Relaxed crystal structures

Hg3Se2Br2 (I213), relaxed in r2SCAN+rVV10:
{"group": "I2_13", "cell": {"a": 9.339}, "sites": [["Hg", "12b", 0.3006, 0, 0.25], ["Se", "8a", 0.2692, 0.2692, 0.2692], ["Br", "8a", 0.0106, 0.0106, 0.0106]]}

IrSeBr (P63mc), relaxed in r2SCAN+rVV10:
{"group": "P6_3mc", "cell": {"a": 3.621, "c": 12.036}, "sites": [["Ir", "2b", "1/3", "2/3", 0], ["Se", "2a", 0, 0, 0.103], ["Br", "2b", "1/3", "2/3", 0.3679]]}

Ir3Se5Br (Cm), relaxed in r2SCAN+rVV10:
{"group": "Cm", "cell": {"a": 16.291, "b": 3.72, "c": 6.05, "beta": 96.29}, "sites": [["Ir", "2a", 0, 0, 0], ["Ir", "2a", 0.6575, 0, 0.5337], ["Ir", "2a", 0.3537, 0, 0.438], ["Se", "2a", 0.069, 0, 0.3809], ["Se", "2a", 0.9368, 0, 0.6027], ["Se", "2a", 0.7625, 0, 0.2692], ["Se", "2a", 0.2462, 0, 0.7061], ["Se", "2a", 0.409, 0, 0.0762], ["Br", "2a", 0.5964, 0, 0.9009]]}

IrSeBr (Pnma), relaxed in r2SCAN+rVV10:
{"group": "Pnma", "cell": {"a": 11.772, "b": 3.637, "c": 6.287}, "sites": [["Ir", "4c", 0.8747, 0.25, 0.0825], ["Se", "4c", 0.0065, 0.25, 0.786], ["Br", "4c", 0.7646, 0.25, 0.4429]]}

Tl2Au3Se2Br (C2/m), relaxed in r2SCAN+rVV10:
{"group": "C2/m", "cell": {"a": 14.223, "b": 6.876, "c": 4.695, "beta": 94.73}, "sites": [["Br", "2a", 0, 0, 0], ["Au", "2b", 0, 0.5, 0], ["Au", "4e", 0.25, 0.25, 0], ["Se", "4i", 0.354, 0, 0.2333], ["Tl", "4i", 0.1463, 0, 0.5192]]}

Re3Se3SBr (P-1), relaxed in r2SCAN+rVV10:
{"group": "P-1", "cell": {"a": 6.632, "b": 6.581, "c": 9.15, "alpha": 72.15, "beta": 77.67, "gamma": 85.86}, "sites": [["Re", "2i", 0.8797, 0.8539, 0.2068], ["Re", "2i", 0.2551, 0.895, 0.0344], ["Re", "2i", 0.0391, 0.2303, 0.0649], ["S", "2i", 0.1624, 0.9793, 0.2775], ["Se", "2i", 0.6771, 0.1845, 0.2252], ["Se", "2i", 0.1014, 0.5313, 0.1824], ["Se", "2i", 0.6034, 0.7196, 0.1049], ["Br", "2i", 0.7218, 0.66, 0.4842]]}

Re3Se3SBr (P-1), relaxed in r2SCAN+rVV10:
{"group": "P-1", "cell": {"a": 6.639, "b": 6.45, "c": 8.859, "alpha": 73.03, "beta": 79.05, "gamma": 87.42}, "sites": [["Re", "2i", 0.8842, 0.8454, 0.2103], ["Re", "2i", 0.2555, 0.8946, 0.0332], ["Re", "2i", 0.0436, 0.2327, 0.0708], ["Se", "2i", 0.179, 0.9739, 0.3018], ["Se", "2i", 0.6875, 0.1779, 0.2369], ["S", "2i", 0.0956, 0.5485, 0.1666], ["Se", "2i", 0.6022, 0.7116, 0.1017], ["Br", "2i", 0.7318, 0.6325, 0.4899]]}

IrSeBr (P63mc), relaxed in r2SCAN:
{"group": "P6_3mc", "cell": {"a": 3.635, "c": 12.699}, "sites": [["Ir", "2b", "1/3", "2/3", 0], ["Se", "2a", 0, 0, 0.0974], ["Br", "2b", "1/3", "2/3", 0.3748]]}

Ir2Se2IBr (Pmc21), relaxed in r2SCAN:
{"group": "Pmc2_1", "cell": {"a": 3.717, "b": 6.415, "c": 12.776}, "sites": [["Ir", "2a", 0, 0.3308, -0.0002], ["Ir", "2b", 0.5, 0.8288, 0], ["Se", "2a", 0, -0.003, 0.0941], ["Se", "2b", 0.5, 0.4953, 0.0982], ["Br", "2a", 0, 0.3363, 0.3819], ["I", "2b", 0.5, 0.836, 0.3681]]}

Ir2Se2BrCl (Pmc21), relaxed in r2SCAN+rVV10:
{"group": "Pmc2_1", "cell": {"a": 3.591, "b": 6.211, "c": 11.9}, "sites": [["Ir", "2a", 0, 0.3334, 0.0005], ["Ir", "2b", 0.5, 0.8301, 0], ["Se", "2a", 0, -0.0012, 0.1034], ["Se", "2b", 0.5, 0.4977, 0.1066], ["Cl", "2a", 0, 0.3347, 0.3774], ["Br", "2b", 0.5, 0.8347, 0.3648]]}

Ir3Se3BrCl2 (P-1), relaxed in r2SCAN+rVV10:
{"group": "P-1", "cell": {"a": 6.571, "b": 10.75, "c": 6.49, "alpha": 90, "beta": 117.34, "gamma": 74.25}, "sites": [["Ir", "2i", 0.9913, 0.7511, 0.2356], ["Ir", "2i", 0.9971, 0.0827, 0.2412], ["Ir", "2i", 0.9968, 0.4187, 0.2413], ["Se", "2i", 0.2207, 0.7129, 0.0228], ["Se", "2i", 0.2254, 0.0457, 0.0291], ["Se", "2i", 0.2263, 0.3798, 0.0305], ["Br", "2i", 0.7376, 0.7932, 0.4525], ["Cl", "2i", 0.7681, 0.1239, 0.4661], ["Cl", "2i", 0.7656, 0.4538, 0.4663]]}

IrSeBr (P-3m1), relaxed in r2SCAN:
{"group": "P-3m1", "cell": {"a": 3.637, "c": 12.352}, "sites": [["Ir", "2c", 0, 0, 0.2244], ["Se", "2d", "1/3", "2/3", 0.1245], ["Br", "2d", "2/3", "1/3", 0.3538]]}

Ir2Se2BrCl (P2/m), relaxed in r2SCAN+rVV10:
{"group": "P2/m", "cell": {"a": 6.225, "b": 3.599, "c": 11.518, "beta": 91.01}, "sites": [["Ir", "2m", 0.0083, 0, 0.2311], ["Ir", "2n", 0.5055, 0.5, 0.2308], ["Se", "2m", 0.3371, 0, 0.1221], ["Se", "2n", 0.8366, 0.5, 0.1249], ["Br", "2m", 0.6784, 0, 0.3714], ["Cl", "2n", 0.1769, 0.5, 0.3571]]}

Ir2Se2BrCl (P3m1), relaxed in r2SCAN+rVV10:
{"group": "P3m1", "cell": {"a": 3.599, "c": 11.469}, "sites": [["Ir", "1a", 0, 0, 0.233], ["Ir", "1a", 0, 0, 0.7701], ["Se", "1b", "1/3", "2/3", 0.1249], ["Se", "1c", "2/3", "1/3", 0.8776], ["Br", "1c", "2/3", "1/3", 0.3741], ["Cl", "1b", "1/3", "2/3", 0.6436]]}

Ir2Se2BrCl (Pmm2), relaxed in r2SCAN+rVV10:
{"group": "Pmm2", "cell": {"a": 3.664, "b": 4.882, "c": 7.43}, "sites": [["Ir", "1a", 0, 0, 0.13], ["Ir", "1d", 0.5, 0.5, 0.841], ["Se", "1c", 0.5, 0, 0.9134], ["Se", "1b", 0, 0.5, 0.0567], ["Br", "1c", 0.5, 0, 0.367], ["Cl", "1b", 0, 0.5, 0.6241]]}
